Relaxed structures: TaN on amorphous ZrO2

The learned potential PET-MAD made the oxide and the electrode by melting and quenching. DFT then relaxed the atoms toward forces of 0.1 eV/Å.

A periodic stack of oxide and electrode (N53O84Ta52Zr42), relaxed in r2SCAN:
231
Lattice="10.5 0 0 0 10.5 0 0 0 26.1701" pbc="T T T"
Zr 2.707 8.085 0.097
Zr 7.866 3.45 0.239
Zr 10.232 0.28 0.274
Zr 10.311 5.99 0.33
O 5.953 9.8 0.734
O 4.022 1.503 0.905
O 1.365 4.339 0.865
O 4.076 6.726 0.972
O 9.292 1.994 1.15
O 3.975 4.146 1.158
O 6.538 4.809 1.18
O 1.432 1.668 1.251
O 1.45 7.014 1.353
O 6.82 2.233 1.6
O 3.451 9.307 1.599
O 9.122 4.589 1.695
O 6.827 7.571 1.734
O 9.461 7.159 1.874
O 9.126 9.99 1.893
Zr 2.685 5.572 2.21
Zr 0.273 3.084 2.355
Zr 2.934 0.689 2.53
Zr 5.48 3.497 2.647
Zr 5.324 8.844 2.581
Zr 8.088 1.128 2.832
Zr 7.949 5.99 2.807
O 0.961 4.778 3.333
Zr 9.936 8.697 3.32
O 6.527 10.352 3.333
O 1.24 9.936 3.442
O 4.301 1.967 3.49
O 3.3 7.037 3.61
O 3.758 4.529 3.652
O 1.76 2.047 3.768
O 9.648 2.132 3.779
O 6.273 5.1 3.764
O 6.744 2.533 4.018
O 3.989 9.905 3.996
O 8.482 7.529 4.227
O 5.777 7.668 4.24
O 0.73 7.528 4.54
O 9.264 10.187 4.548
O 8.774 4.923 4.555
Zr 2.544 8.618 4.76
Zr 4.654 6.056 4.971
Zr 0.402 0.877 5.107
Zr 5.651 0.908 5.07
Zr 3.14 3.037 5.142
Zr 0.203 5.618 5.063
Zr 7.047 3.919 5.681
O 4.972 4.121 5.79
O 2.102 4.916 5.812
Zr 7.226 8.029 5.785
O 1.863 10.135 5.991
O 4.102 1.585 6.058
O 6.472 9.845 6.125
O 7.229 1.817 6.158
O 3.788 7.699 6.16
O 1.373 2.522 6.268
O 6.411 6.206 6.408
O 10.212 0.419 7.053
N 10.153 5.193 7.097
N 8.456 8.481 7.442
Zr 8.011 0.384 7.473
Ta 1.276 4.054 7.557
N 1.14 7.945 7.672
N 7.142 4.035 7.786
Ta 9.829 7.127 7.883
Ta 1.238 9.891 7.913
Ta 3.966 8.373 8.088
N 8.599 2.19 8.48
N 6.343 0.832 8.626
Ta 6.457 5.754 8.572
N 5.805 7.743 8.583
N 3.119 10.22 8.609
Ta 9.099 4.1 8.716
N 2.6 4.781 8.795
N 0.6 2.885 9.033
N 8.304 6.245 9.142
Ta 2.133 6.764 9.178
Ta 6.649 2.71 9.425
Ta 7.59 8.42 9.489
Ta 4.898 0.202 9.648
N 4.245 2.292 9.562
N 0.892 0.177 9.814
N 8.59 10.212 9.754
Ta 9.738 1.546 10.013
Ta 2.412 1.744 10.073
Ta 4.156 4.547 10.244
Ta 1.13 4.188 10.612
Ta 9.819 6.505 10.65
Ta 4.906 7.525 10.605
N 1.053 7.71 10.707
Ta 2.423 9.312 10.684
Ta 10.069 9.281 10.829
N 6.2 9.363 10.844
N 7.953 2.001 11.053
N 5.85 3.535 11.242
N 3.421 0.485 11.525
N 2.833 3.336 11.486
N 0.183 2.634 11.722
Ta 8.817 3.71 11.655
Ta 7.636 0.132 11.805
N 4.276 5.899 11.883
Ta 4.574 2.179 11.959
Ta 2.33 6.572 11.967
N 8.351 5.678 12.08
Ta 6.205 5.251 12.239
Ta 7.511 7.683 12.235
N 3.405 8.329 12.311
N 0.83 9.93 12.327
Ta 4.938 9.705 12.524
N 0.972 5.31 12.788
N 6.045 1.077 13.07
Ta 10.18 1.235 13.201
Ta 1.784 3.23 13.339
Ta 2.297 0.337 13.445
N 8.762 2.889 13.619
Ta 9.907 8.946 13.57
Ta 4.492 7.164 13.694
Ta 9.689 5.996 13.787
N 8.508 0.034 13.893
N 3.587 2.192 13.871
N 5.419 4.831 14.022
N 5.145 9.274 14.465
Ta 7.542 1.76 14.739
N 0.367 7.42 14.707
Ta 1.993 5.766 14.842
Ta 7.16 9.051 14.752
N 0.533 10.466 14.783
Ta 4.779 0.787 14.927
Ta 10.028 3.553 15.246
Ta 6.766 5.743 15.211
Ta 4.197 3.84 15.266
N 3.182 7.581 15.32
N 1.736 3.55 15.449
N 8.722 5.305 15.536
N 2.916 10.476 15.521
N 5.823 2.499 15.584
Ta 1.609 8.837 15.667
N 6.154 7.422 15.797
Ta 9.406 0.351 16.037
Ta 1.538 1.545 15.98
N 8.602 2.442 16.386
N 3.359 5.344 16.404
Ta 4.68 8.803 16.439
N 8.384 8.98 16.44
Ta 10.433 6.343 16.639
N 5.095 0.25 17.014
N 10.335 4.334 17.361
N 0.832 8.148 17.4
Ta 2.727 7.069 17.537
Ta 7 10.245 17.503
Ta 5.487 2.279 17.559
N 3.873 3.252 17.574
Ta 1.964 4.247 17.596
Ta 8.221 4.806 17.578
Ta 4.946 5.169 17.784
Ta 10.003 2.273 17.862
N 8.838 6.765 17.875
Ta 6.843 7.428 17.933
N 1.512 2.121 18.034
N 4.786 7.237 17.956
N 9.11 0.355 18.136
N 6.612 3.743 18.244
Ta 9.55 8.623 18.265
O 6.464 1.167 19.061
N 7.536 9.088 19.124
O 2.607 7.515 19.615
O 1.544 4.381 19.677
O 8.757 4.774 19.751
O 4.784 4.928 19.835
O 10.259 8.011 19.948
O 9.916 2.079 19.965
O 6.839 6.756 20.006
O 4.889 9.819 19.986
Zr 8.363 0.709 20.098
Zr 1.507 1.94 20.219
O 1.776 10.487 20.151
Zr 6.757 4.665 20.295
Zr 2.965 5.651 20.374
Zr 3.155 9.173 20.74
O 3.517 2.192 20.849
Zr 6.374 8.485 20.801
Zr 5.306 1.135 21.033
O 6.955 2.65 21.117
Zr 10.164 5.054 21.182
O 9.299 9.954 21.418
O 6.934 10.495 21.634
O 4.563 7.691 21.698
O 0.706 3.49 21.874
O 1.369 6.269 21.88
Zr 0.108 8.319 21.875
O 3.374 4.669 22.208
O 9.392 6.728 22.321
O 6.557 5.068 22.356
O 4.247 10.233 22.389
O 2.03 8.849 22.518
O 1.641 1.369 22.58
O 7.126 8.073 22.738
O 8.945 4.301 22.763
O 5.184 2.218 22.901
Zr 3.21 2.753 22.879
Zr 6.97 3.132 23.208
O 8.574 1.693 23.299
Zr 8.32 10.176 23.307
Zr 7.827 6.223 23.556
Zr 4.91 8.511 23.563
O 10.306 9.505 23.551
Zr 10.335 2.917 23.668
Zr 2.363 5.695 23.697
Zr 1.809 10.387 23.938
O 1.706 3.736 24.273
O 6.355 9.853 24.371
O 3.694 6.997 24.514
O 3.271 1.562 24.663
O 3.968 4.323 24.803
O 6.964 4.625 24.808
O 0.383 1.316 24.862
O 3.687 9.536 24.927
O 1.107 6.554 25.014
O 6.176 7.206 24.987
O 6.609 2.131 25.164
O 9.59 3.967 25.317
O 8.745 6.864 25.394
O 8.666 9.92 25.448
Zr 5.183 0.694 25.538
Zr 5.175 5.515 25.857
O 1.255 9.544 25.951
Zr 2.727 2.986 26.123
Zr 7.364 8.475 26.142

A periodic stack of oxide and electrode (N53O84Ta52Zr42), relaxed in r2SCAN:
231
Lattice="10.5 0 0 0 10.5 0 0 0 26.5857" pbc="T T T"
O 0.181 8.584 0.022
Zr 4.177 0.176 0.141
Zr 6.778 8.679 0.101
Zr 8.105 1.983 0.37
Zr 3.788 3.625 0.47
O 7.593 3.998 0.849
O 10.269 5.198 1.012
O 7.111 0.273 1.07
O 6.193 6.856 1.142
O 2.377 0.004 1.191
O 9.934 2.708 1.206
O 1.968 2.869 1.164
O 5.002 9.101 1.164
O 4.727 1.848 1.328
Zr 9.805 7.114 1.26
O 2.596 7.437 1.491
O 8.305 8.616 1.666
O 4.098 4.91 1.971
O 0.113 0.28 2.239
Zr 4.418 7.179 2.199
Zr 1.841 9.007 2.538
O 8.047 1.97 2.564
Zr 8.821 4.092 2.553
Zr 8.645 10.307 2.669
Zr 1.099 2.127 2.769
O 8.692 6.176 2.881
Zr 5.894 1.45 2.985
O 0.193 7.87 2.986
O 3.668 8.658 3.426
O 0.037 3.641 3.562
O 5.862 3.252 3.839
O 2.594 2.799 3.947
O 7.058 10.483 3.927
Zr 3.952 4.384 4.017
O 5.065 6.306 4.035
O 4.488 0.728 4.125
O 1.696 10.021 4.345
Zr 9.256 7.302 4.462
O 8.218 4.04 4.563
O 2.487 5.574 4.593
O 9.338 9.482 4.623
Zr 3.677 9.776 5.153
O 10.286 6.01 5.519
O 7.529 7.762 5.48
O 0.538 1.954 5.587
Zr 10.064 3.858 5.609
Zr 6.623 3.481 5.841
O 4.344 3.342 5.858
Zr 5.476 7.176 5.869
Zr 7.51 9.915 5.875
O 3.491 7.763 5.953
O 5.501 9.296 5.998
Zr 0.535 10.305 6.062
Zr 2.513 2.594 6.319
Zr 1.935 6.424 6.281
O 6.705 1.471 6.392
O 6.14 5.313 6.486
O 2.619 0.473 6.589
O 0.916 8.337 6.655
O 1.258 4.288 6.752
O 9.222 0.159 6.888
O 8.594 3.504 6.958
N 3.458 5.389 7.471
N 7.129 9.774 8.086
N 5.691 7.277 8.176
Ta 6.533 1.309 8.378
N 2.172 2.469 8.435
Ta 5.146 5.339 8.377
N 6.259 3.487 8.514
Ta 7.673 7.747 8.626
Ta 2.713 0.514 8.813
N 4.692 0.739 8.764
Ta 2.16 4.569 8.775
N 8.277 5.755 8.824
Ta 1.179 8.428 8.803
Ta 8.506 3.768 8.912
N 1.192 6.391 8.882
N 3.102 8.848 8.875
Ta 5.135 9.18 8.943
Ta 9.27 10.357 8.883
N 8.38 1.678 9.125
N 10.424 3.993 9.424
N 9.367 8.297 9.666
Ta 9.859 6.154 9.986
N 3.946 4.877 10.097
Ta 0.915 2.436 10.163
Ta 5.845 3.587 10.569
N 10.31 0.769 10.67
N 2.852 0.906 10.729
Ta 2.18 6.445 10.89
N 5.05 9.264 10.887
Ta 4.867 1.051 11.082
Ta 7.632 8.878 11.114
Ta 8.206 1.28 11.177
Ta 2.955 9.169 11.184
Ta 10.473 9.279 11.219
Ta 5.096 6.383 11.434
Ta 3.176 3.811 11.682
N 9.343 5.316 11.772
N 1.294 2.882 12.144
N 6.517 4.988 12.064
N 6.808 0.145 12.262
N 6.464 7.615 12.262
N 4.92 2.589 12.398
Ta 8.15 3.711 12.476
N 9.07 8.238 12.493
N 1.434 9.763 12.567
Ta 0.344 1.183 12.779
Ta 0.522 4.684 12.78
N 1.303 6.66 12.897
Ta 7.936 6.42 12.965
Ta 5.337 9.188 12.962
N 3.199 4.495 13.634
Ta 3.333 6.696 13.573
Ta 8.483 10.064 13.647
Ta 5.308 4.459 13.761
Ta 6.37 1.525 13.959
Ta 0.052 7.972 13.969
Ta 2.79 9.91 14.032
N 4.593 0.365 14.251
N 7.234 3.386 14.366
N 9.189 6.491 14.533
N 6.778 9.025 14.461
N 9.973 1.049 14.61
N 0.623 4.24 14.735
N 4.215 8.157 14.75
N 6.501 6.034 14.812
Ta 9.304 3.142 15.083
N 1.175 9.23 15.207
N 9.103 9.112 15.396
Ta 2.678 4.308 15.56
Ta 7.618 7.628 15.738
Ta 4.075 1.68 15.769
N 2.567 6.409 15.84
Ta 1.137 0.725 15.928
N 4.797 3.968 15.927
Ta 0.053 5.786 15.924
N 6.368 1.074 16.001
N 2.164 2.481 15.985
Ta 5.367 9.594 15.975
Ta 8.605 0.679 16.214
Ta 6.949 4.425 16.238
Ta 4.825 6.544 16.202
Ta 2.671 8.44 16.385
N 9.034 4.536 16.688
Ta 10.309 8.559 16.945
N 10.313 2.05 17.085
N 6.685 6.234 17.388
N 1.489 9.687 17.721
N 8.453 8.101 17.827
N 6.611 3.293 17.946
N 0.321 6.351 17.893
Ta 6.255 1.266 18.021
N 4.003 1.956 17.986
Ta 2.385 6.042 17.959
Ta 3.334 0.029 18.122
Ta 1.703 2.886 18.064
Ta 4.515 3.846 18.065
Ta 8.836 6.096 18.12
N 4.016 7.29 18.139
N 5.357 9.85 18.085
Ta 8.709 2.985 18.191
Ta 6.475 8.136 18.18
N 8.238 0.719 18.325
Ta 10.353 0.426 18.454
O 0.027 3.789 19.107
N 2.608 4.39 19.297
N 1.433 1.474 19.438
O 1.898 6.995 19.782
O 5.161 4.09 19.987
O 3.513 9.89 20.034
O 9.369 6.484 20.092
O 7.302 8.796 20.205
O 5.951 1.247 20.296
O 8.379 2.486 20.308
Zr 0.654 5.452 20.297
Zr 3.581 7.823 20.326
Zr 7.795 0.239 20.409
O 9.938 0.112 20.506
Zr 10.435 2.352 20.732
Zr 6.919 3.772 20.977
Zr 4.226 0.712 21.406
Zr 3.589 4.369 21.394
O 4.515 6.437 21.425
Zr 8.3 7.424 21.53
O 3.15 2.372 21.563
O 10.082 4.204 21.714
O 7.383 5.57 21.742
O 2.066 8.521 21.891
O 1.899 5.46 21.987
Zr 0.618 9.984 22.112
O 9.69 8.616 22.38
O 5.397 4.16 22.548
O 4.632 9.351 22.47
O 7.876 0.271 22.557
O 0.05 1.553 22.663
O 6.727 7.972 22.743
O 2.483 0.268 22.819
O 7.722 2.938 22.852
O 5.213 1.29 23.145
Zr 5.772 6.303 23.283
O 9.062 6.546 23.395
Zr 9.037 4.518 23.472
O 3.109 3.887 23.553
Zr 6.352 9.867 23.599
Zr 2.991 8.736 23.704
Zr 2.681 1.966 23.935
O 3.815 6.855 23.934
Zr 9.061 1.174 24.105
Zr 2.097 5.643 24.103
Zr 5.922 2.976 24.198
O 0.086 10.036 24.223
O 7.131 4.907 24.348
O 1.295 7.57 24.293
O 0.26 4.935 24.578
Zr 9.706 8.059 24.58
O 7.982 9.284 24.886
O 7.123 1.604 25.106
O 9.257 3.059 25.105
O 6.082 7.154 25.187
O 1.228 1.921 25.307
O 2.699 10.021 25.322
O 4.066 2.001 25.424
O 5.42 9.806 25.357
O 5.303 4.243 25.83
O 2.395 4.685 25.97
O 9.433 0.688 26.141
O 8.564 6.93 26.163
Zr 0.503 3.749 26.318
Zr 6.853 5.586 26.303
Zr 0.838 10.488 26.277

A periodic stack of oxide and electrode (N53O84Ta52Zr42), relaxed in r2SCAN:
231
Lattice="10.5 0 0 0 10.5 0 0 0 26.3669" pbc="T T T"
Zr 7.994 2.26 0.014
Zr 6.16 6.218 0.049
O 3.941 3.046 0.214
Zr 3.277 8.731 0.17
Zr 2.165 5.382 0.255
O 0.654 0.829 0.418
O 6.065 1.679 0.691
O 8.468 0.428 0.846
Zr 2.124 2.179 0.899
O 6.703 4.331 0.866
O 4.309 5.727 1.09
O 6.556 8.925 1.234
O 7.879 6.581 1.28
O 2.244 7.255 1.267
O 0.056 5.777 1.644
O 9.365 8.779 1.736
Zr 5.156 3.527 1.804
Zr 8.799 4.776 1.911
Zr 5.449 0.085 1.996
O 3.469 1.008 2.009
O 8.555 2.646 2.031
O 2.204 4.046 1.952
Zr 10.051 0.352 2.12
O 3.974 8.893 2.327
Zr 0.4 7.486 2.611
O 1.035 1.75 2.763
O 5.878 6.719 2.932
Zr 3.822 6.901 2.874
Zr 7.463 8.007 2.915
O 1.065 9.531 2.85
O 5.833 2.027 3.121
O 6.691 9.863 3.486
O 9.955 3.933 3.64
O 4.649 4.29 3.624
Zr 2.509 0.243 3.743
O 7.429 4.516 3.684
Zr 1.421 3.749 3.827
O 1.868 6.628 3.757
O 9.134 0.712 3.907
O 9.286 7.309 3.912
Zr 8.204 2.628 4.12
O 2.835 2.346 4.348
O 4.403 0.246 4.705
Zr 6.06 5.688 4.831
Zr 4.765 2.45 4.907
O 4.208 6.556 4.907
O 6.909 7.787 4.988
O 6.821 1.484 5.428
O 2.749 8.829 5.427
O 1.399 0.461 5.488
Zr 6.415 10.024 5.505
O 1.752 4.715 5.639
Zr 9.97 0.475 5.801
O 9.464 2.45 5.847
Zr 2.322 6.913 5.875
O 5.572 3.999 6.035
Zr 8.783 7.428 6.046
O 8.41 9.524 6.184
O 7.593 5.779 6.36
O 0.32 7.455 6.372
Zr 3.258 10.286 6.747
O 4.008 1.762 6.816
O 5.192 9.601 7.11
Ta 1.576 4.412 7.634
N 10.036 4.925 7.675
N 9.705 0.606 7.865
N 1.287 2.315 7.933
Ta 9.66 2.803 7.893
Ta 5.66 3.962 7.998
N 7.588 3.357 8.109
N 3.592 4.278 8.095
Ta 8.273 5.407 8.266
N 8.765 7.561 8.308
Ta 0.419 6.961 8.496
N 5.692 5.804 8.612
Ta 3.268 2.331 8.684
Ta 8.564 9.646 8.667
Ta 3.563 6.2 8.8
Ta 1.005 0.328 8.85
N 0.915 8.857 8.922
N 6.851 10.392 8.995
N 3.209 0.184 9.067
Ta 4.877 9.591 9.211
N 5.343 2.516 9.353
N 1.47 5.298 9.509
Ta 7.324 1.882 9.724
N 9.344 2.568 9.945
N 4.468 7.816 9.9
Ta 0.882 3.211 10.069
N 7.823 5.41 10.302
Ta 6.096 6.553 10.465
Ta 8.858 7.25 10.467
N 9.196 9.343 10.568
N 2.945 2.782 10.654
Ta 9.769 0.807 11.137
Ta 0.756 8.8 11.093
Ta 2.944 0.663 11.291
N 7.05 3.023 11.376
Ta 0.76 5.874 11.379
Ta 5.019 2.783 11.463
Ta 8.909 3.982 11.478
N 7.602 0.472 11.65
N 7.202 7.832 11.691
Ta 3.453 7.236 11.767
N 2.56 9.079 11.858
N 5.214 5.855 12.044
Ta 5.698 10.354 11.99
N 9.952 7.535 12.32
Ta 2.307 3.495 12.422
N 2.492 5.604 12.455
N 9.461 2.25 12.729
Ta 8.449 9.313 12.71
N 10.405 10.111 12.743
N 9.875 5.046 12.88
Ta 7.357 1.919 13.218
N 5.041 8.688 13.19
Ta 6.314 7.125 13.333
Ta 0.928 1.333 13.549
N 5.613 3.289 13.54
Ta 4.268 4.881 13.58
Ta 3.26 9.615 13.717
Ta 4.076 1.823 13.993
Ta 9.489 6.719 14.134
N 8.212 0.284 14.369
Ta 9.652 3.57 14.366
N 7.704 5.785 14.52
N 7.803 8.226 14.489
N 1.544 10.2 14.714
N 2.784 7.901 14.84
Ta 6.353 9.842 14.809
Ta 6.835 4.089 15.001
Ta 10.142 9.882 15.094
N 10.439 1.812 15.294
N 3.111 5.147 15.286
N 0.288 5.19 15.278
N 4.341 0.117 15.392
Ta 1.883 3.502 15.479
N 10.472 7.865 15.606
Ta 1.894 6.618 15.949
Ta 8.352 1.459 16.054
N 3.636 2.583 16.078
Ta 7.14 6.945 16.246
Ta 2.459 0.737 16.275
N 8.65 3.518 16.339
Ta 3.849 8.717 16.343
Ta 5.389 1.675 16.683
Ta 4.612 5.064 16.714
N 5.906 8.589 16.664
Ta 10.224 4.764 17.123
N 9.305 10.181 17.075
N 3.413 6.811 17.372
N 1.326 3.724 17.486
Ta 9.631 7.618 17.452
N 2.349 9.478 17.533
N 8.471 5.937 17.593
Ta 7.154 4.265 17.675
Ta 7.241 9.771 17.745
N 0.734 6.354 17.906
N 5.47 0.303 18.172
Ta 3.101 2.979 18.245
Ta 0.52 10.374 18.189
N 5.256 3.415 18.26
N 1.999 1.31 18.367
Ta 5.128 7.296 18.38
Ta 2.004 7.748 18.697
Ta 3.669 0.08 19.028
N 0.058 8.623 19.159
O 7.932 3.114 19.337
Zr 6.373 1.654 19.63
O 7.684 10.424 19.628
N 3.767 8.609 19.73
O 2.933 4.246 19.826
O 10.427 0.541 19.943
Zr 4.984 4.712 20.171
O 5.328 6.694 20.263
O 1.879 6.831 20.538
O 5.243 0.144 20.721
O 7.845 7.85 20.655
Zr 9.25 9.398 20.736
O 0.207 3.083 20.817
O 2.68 0.216 20.984
O 9.755 5.449 20.992
Zr 5.898 8.589 20.96
O 5.356 2.858 21.144
Zr 8.741 3.615 21.081
Zr 1.252 4.884 21.076
O 7.025 4.902 21.355
Zr 0.928 1.276 21.604
Zr 2.545 8.598 21.611
Zr 4.196 1.412 21.969
O 7.515 2.199 21.979
O 2.553 2.62 21.99
O 9.973 8.049 22.139
Zr 8.331 6.563 22.172
O 9.583 0.392 22.273
O 4.472 5.021 22.256
O 4.353 8.45 22.518
O 7.146 9.689 22.496
O 6.393 7.228 22.82
O 1.365 9.837 22.95
Zr 6.275 3.899 23.104
O 1.07 4.664 23.064
O 8.521 4.298 23.229
O 2.255 7.208 23.16
Zr 7.988 0.854 23.421
O 0.743 2.056 23.534
O 4.863 0.296 23.607
Zr 4.164 6.417 23.575
O 4.45 2.812 23.695
Zr 2.427 3.292 24.01
O 9.297 6.574 24.015
Zr 0.463 7.87 24.021
Zr 5.96 8.932 24.022
O 6.78 2.416 24.596
Zr 10.03 4.756 24.608
O 5.896 5.268 24.625
Zr 0.669 0.437 24.754
O 3.151 5.145 24.832
O 9.242 1.506 24.922
O 9.751 9.317 24.924
O 7.064 10.32 25.061
O 2.629 1.451 25.188
Zr 4.889 1.498 25.311
O 4.522 7.631 25.34
O 7.103 7.712 25.305
O 0.767 6.304 25.416
O 1.766 9.109 25.419
O 1.22 3.673 25.795
O 9.039 4.106 26.253
Zr 8.232 9.051 26.324
O 4.561 10.231 26.354

A periodic stack of oxide and electrode (N53O84Ta52Zr42), relaxed in r2SCAN:
231
Lattice="10.5 0 0 0 10.5 0 0 0 26.5898" pbc="T T T"
O 2.494 0.672 0.383
Zr 9.633 4.287 0.372
O 0.856 2.974 0.527
Zr 3.525 7.524 0.463
Zr 8.623 9.317 0.508
O 8.481 2.429 0.603
Zr 6.751 5.965 0.694
O 4.749 9.205 0.709
O 1.768 8.458 0.942
O 10.36 0.145 1.109
Zr 6.376 2.486 1.131
O 0.473 5.386 1.33
O 4.925 6.368 1.411
O 7.136 8.043 1.469
O 2.985 4.083 1.68
O 9.643 8.08 1.74
O 5.142 1.042 1.909
O 6.038 4.296 1.949
O 7.748 10.465 1.903
O 8.239 5.635 2.061
Zr 1.759 10.201 2.139
Zr 9.279 1.462 2.443
Zr 0.868 7.079 2.4
Zr 5.84 9.555 2.523
O 9.63 3.49 2.58
Zr 1.225 3.598 2.733
O 3.103 7.195 2.656
O 0.987 1.466 3.027
Zr 4.076 5.23 3.04
O 7.312 2.269 3.094
Zr 8.275 7.473 3.333
O 3.695 9.912 3.268
Zr 7.523 4.309 3.537
O 1.734 5.413 3.503
O 1.329 8.934 3.565
O 6.128 8.046 3.923
O 3.543 3.286 3.992
O 10.169 6.973 4.054
Zr 4.135 1.336 4.277
O 5.673 4.785 4.32
O 6.059 0.122 4.354
O 9.229 1.086 4.441
Zr 3.102 8.161 4.567
O 7.988 5.926 4.684
O 0.729 3.494 4.85
O 8.446 8.766 4.911
O 3.618 6.047 5.005
Zr 7.347 1.489 5.277
O 2.566 1.022 5.352
O 7.978 3.458 5.422
Zr 0.566 1.464 5.474
Zr 1.457 5.382 5.494
O 5.41 2.271 5.589
O 1.582 7.519 5.7
Zr 4.624 4.142 5.976
Zr 6.548 8.733 5.984
Zr 10.068 8.078 6.053
O 4.302 8.921 6.054
O 0.161 9.99 6.247
Zr 8.167 5.16 6.618
O 2.661 4.332 6.678
O 10.302 5.937 6.722
O 7.213 0.054 6.751
O 8.018 7.251 6.931
O 6.098 4.969 7.08
N 10.216 1.876 7.309
N 5.915 8.185 7.923
Ta 3.986 8.747 8.094
Ta 10.204 0.018 8.237
N 4.278 2.913 8.179
N 2.586 7.276 8.322
N 2.627 10.24 8.28
N 7.224 2.568 8.365
N 10.45 8.339 8.374
Ta 2.566 3.912 8.641
Ta 7.029 0.659 8.739
Ta 9.226 2.979 8.684
N 0.485 4.254 8.687
Ta 0.632 6.345 8.694
Ta 7.083 6.853 8.81
N 8.043 4.967 8.932
N 5.16 0.093 9.024
Ta 5.701 3.989 9.117
Ta 3.504 1.167 9.218
N 8.511 9.864 9.236
N 5.357 5.987 9.632
Ta 1.674 8.799 9.644
N 0.593 0.345 9.929
Ta 3.282 6.237 10.068
N 3.87 8.455 10.249
N 2.353 2.763 10.316
Ta 9.266 8.253 10.279
N 10.119 6.09 10.434
N 9.532 2.92 10.682
Ta 8.993 0.789 10.754
N 6.963 0.876 10.835
Ta 0.822 4.234 10.847
N 5.583 3.197 10.908
N 7.572 7.123 10.852
Ta 8.466 5.103 10.956
Ta 5.491 7.404 11.21
Ta 5.381 10.191 11.223
N 3.488 0.468 11.251
Ta 1.54 1.272 11.473
Ta 3.811 3.649 11.733
N 2.359 5.287 11.828
Ta 0.94 6.928 11.803
Ta 2.906 8.912 12.087
Ta 6.529 2.118 12.522
N 7.797 3.881 12.541
N 9.742 8.206 12.47
Ta 9.519 2.676 12.839
N 1.008 2.87 12.811
N 8.514 0.96 12.959
Ta 7.781 7.519 12.951
Ta 10.061 10.103 13.002
N 5.686 6.851 13.139
N 1.629 10.448 13.065
Ta 3.644 6.247 13.202
N 5.712 0.297 13.348
Ta 3.66 0.867 13.425
Ta 6.355 4.976 13.631
N 1.858 7.634 13.589
Ta 9.062 5.119 13.982
Ta 5.142 8.763 13.973
N 6.375 2.83 14.494
Ta 4.287 3.252 14.532
Ta 10.341 7.473 14.465
N 7.157 8.535 14.662
N 9.342 3.134 14.805
N 2.847 4.593 14.835
Ta 1.135 3.429 14.882
N 0.378 5.41 14.876
Ta 1.751 9.463 14.855
N 4.009 7.37 15.119
N 10.21 9.763 15.145
N 3.997 10.161 15.286
Ta 5.883 0.934 15.437
N 5.967 5.436 15.6
Ta 2.157 6.325 15.563
Ta 7.697 6.816 15.923
Ta 8.314 9.702 15.874
Ta 7.317 3.763 16.008
N 7.772 1.414 16.42
N 1.075 2.035 16.431
Ta 2.899 1.127 16.541
N 4.615 2.305 16.456
Ta 3.551 8.529 16.667
Ta 10.061 5.491 16.846
Ta 9.598 2.69 16.871
Ta 0.262 8.313 17.012
N 1.884 9.749 17.043
N 6.318 10.027 17.076
Ta 5.233 5.844 17.409
Ta 0.372 0.536 17.808
N 6.416 4.195 17.879
N 6.86 6.974 17.872
N 9.221 9.584 17.894
Ta 4.831 2.877 18.315
Ta 5.716 8.639 18.341
Ta 7.555 0.508 18.433
N 9.783 4.165 18.423
Ta 2.377 6.184 18.404
N 0.101 6.758 18.352
N 3.969 7.39 18.427
N 3.805 4.618 18.464
Ta 8.589 7.754 18.591
N 9.242 1.699 18.757
Ta 7.927 3.517 19.043
N 6.431 2.007 19.259
Zr 2.892 0.518 19.599
O 0.829 0.329 19.727
O 4.462 9.65 19.798
O 3.638 2.306 20.001
O 1.615 4.968 19.971
Zr 10.106 5.479 20.034
O 1.806 7.698 20.009
O 7.883 5.33 20.079
O 6.003 7.704 20.421
O 9.472 7.598 20.512
O 7.873 0.304 20.62
Zr 3.328 4.229 20.744
Zr 9.742 1.29 20.808
Zr 3.661 7.943 20.769
O 4.201 6.015 20.914
O 8.479 2.944 21.001
Zr 6.24 9.699 21.123
O 5.58 3.993 21.391
Zr 6.335 5.913 21.365
Zr 0.565 8.432 21.522
O 2.394 9.787 21.527
O 0.66 2.337 21.802
Zr 6.694 2.251 21.779
O 5.387 0.833 21.872
O 10.08 10.102 22.039
O 10.154 5.102 22.199
O 4.669 8.773 22.44
O 2.531 4.481 22.591
O 2.181 7.6 22.705
O 7.203 8.843 22.799
O 7.55 5.719 23.116
O 8.103 1.093 23.183
Zr 0.799 3.617 23.25
O 5.133 6.415 23.235
O 9.959 7.933 23.4
Zr 2.971 9.491 23.492
O 6.641 3.046 23.713
Zr 8.832 9.711 23.661
Zr 9.457 6.082 23.907
Zr 2.855 6.085 24.063
Zr 5.781 8.261 24.228
Zr 5.987 4.858 24.366
O 0.911 5.471 24.439
O 1.478 10.339 24.5
O 4.652 10.146 24.603
O 4.063 4.463 24.671
O 1.851 2.6 24.786
O 9.658 3.314 24.845
O 3.581 7.918 24.899
Zr 7.956 2.112 24.977
O 7.687 8.832 25.298
O 9.341 0.357 25.379
O 6.006 6.683 25.554
Zr 0.793 1.139 25.845
O 8.893 5.879 25.883
O 6.516 1.129 26.077
O 6.906 4.123 26.121
O 2.759 5.859 26.197
Zr 2.855 3.754 26.285
Zr 4.5 0.559 26.387
O 4.48 2.617 26.548
